Relaxed crystal structures

CaBiO3 (R3), relaxed in r2SCAN+rVV10:
{"group": "R3", "cell": {"a": 5.807, "c": 15.184}, "sites": [["Bi", "3a", 0, 0, 0], ["Bi", "3a", 0, 0, 0.5098], ["Ca", "3a", 0, 0, 0.291], ["Ca", "3a", 0, 0, 0.7853], ["O", "9b", 0.0446, 0.3368, 0.0655], ["O", "9b", 0.6231, 0.9391, 0.5729]]}
